Relaxed surfaces of SrAsLiS4 (I-4)

Miller indices refer to the conventional cell with roughly a = 6.5 Å, c = 7.6 Å. A slab's termination, or an adsorbate's site, needn't be the most stable one. Unless it was free, the lattice is the bulk crystal's, which may come from another functional.

A (100) slab (4 As, 4 Li, 16 S and 4 Sr atoms), relaxed in r2SCAN+rVV10:
28
Lattice="6.5073 0 0 0 7.6845 0 0 0 27.6527" pbc="T T F"
S 1.22 5.208 7.603
S 5.347 2.423 7.654
Li 3.318 3.821 8.45
As 0.105 3.77 8.76
Sr 0.063 7.652 9.132
S 1.594 2.545 9.808
S 5.225 4.931 10.047
S 4.423 1.108 10.917
S 2.02 6.205 10.975
Sr 3.248 3.617 12.212
Li 6.478 5.517 12.166
As 3.28 7.498 12.204
S 4.514 6.197 13.434
S 2.019 1.061 13.463
S 5.247 2.355 14.219
S 1.234 4.903 14.19
As 6.481 3.656 15.449
Sr 0.006 7.459 15.44
Li 3.283 1.675 15.487
S 1.234 2.363 16.678
S 5.338 4.951 16.736
S 4.536 1.088 17.606
S 1.659 6.387 17.844
Sr 3.191 3.81 18.52
As 3.149 7.612 18.893
Li 6.443 7.664 19.203
S 2.033 1.366 20.05
S 4.414 6.265 19.999

A (110) slab (6 As, 6 Li, 24 S and 6 Sr atoms), relaxed in r2SCAN+rVV10:
42
Lattice="7.6845 0 0 0 9.2027 0 0 0 29.2041" pbc="T T F"
Li 4.702 2.459 8.188
S 5.241 4.71 8.226
S 1.428 0.02 8.284
S 6.289 1.645 9.841
S 2.749 2.786 9.776
S 2.456 6.249 9.772
As 0.051 0 9.895
As 3.895 4.674 9.927
S 6.486 7.408 9.937
Sr 7.663 4.486 10.045
Sr 3.761 8.92 10.218
S 1.179 0.115 11.78
S 5.097 4.678 11.757
Li 2.092 2.318 12.208
Li 5.981 6.907 12.279
S 1.358 4.617 12.824
S 5.191 9.181 12.853
Sr 0.067 0 14.602
As 3.907 0 14.602
S 2.639 1.759 14.553
S 6.498 2.849 14.601
As 0.091 4.601 14.602
Sr 3.92 4.601 14.602
S 6.498 6.354 14.603
S 2.639 7.443 14.651
S 5.191 0.021 16.352
S 1.358 4.586 16.38
Li 5.981 2.296 16.925
Li 2.092 6.884 16.997
S 5.097 4.524 17.447
S 1.179 9.088 17.424
Sr 3.761 0.283 18.986
Sr 7.663 4.717 19.159
As 0.051 0 19.309
S 6.486 1.795 19.267
As 3.895 4.529 19.277
S 2.456 2.953 19.432
S 2.749 6.417 19.428
S 6.289 7.558 19.363
S 1.428 9.182 20.92
S 5.241 4.493 20.978
Li 4.702 6.744 21.016

A (100) slab (6 As, 6 Li, 24 S and 6 Sr atoms), relaxed in r2SCAN+rVV10 with the first 14 atoms held:
42
Lattice="6.5073 0 0 0 7.6845 0 0 0 34.16" pbc="T T F"
S 5.265 2.569 14.207
S 1.246 5.116 14.211
Sr 0 0 15.453
Li 3.254 1.921 15.453
As 0 3.842 15.453
S 1.242 2.569 16.699
S 5.261 5.116 16.695
S 4.5 1.273 17.465
S 2.011 6.411 17.461
As 3.254 0 18.707
Sr 3.254 3.842 18.707
Li 0 5.763 18.707
S 2.008 1.273 19.949
S 4.496 6.411 19.953
S 1.22 5.422 7.6
S 5.349 2.635 7.663
Li 3.323 4.029 8.445
As 0.11 3.986 8.763
Sr 0.068 0.177 9.14
S 1.603 2.762 9.807
S 5.233 5.146 10.052
S 4.436 1.322 10.929
S 2.024 6.42 10.984
As 3.284 0.032 12.211
Sr 3.255 3.836 12.21
Li 6.484 5.739 12.182
S 2.003 1.282 13.445
S 4.514 6.413 13.445
S 5.247 2.571 20.715
S 1.251 5.124 20.715
As 6.477 3.874 21.949
Sr 6.506 7.679 21.95
Li 3.277 1.897 21.978
S 1.23 2.577 23.175
S 5.325 5.164 23.231
S 4.528 1.303 24.108
S 1.651 6.605 24.353
Sr 3.185 4.019 25.019
As 3.143 0.143 25.397
Li 6.438 0.187 25.715
S 4.412 6.478 26.497
S 2.034 1.579 26.56
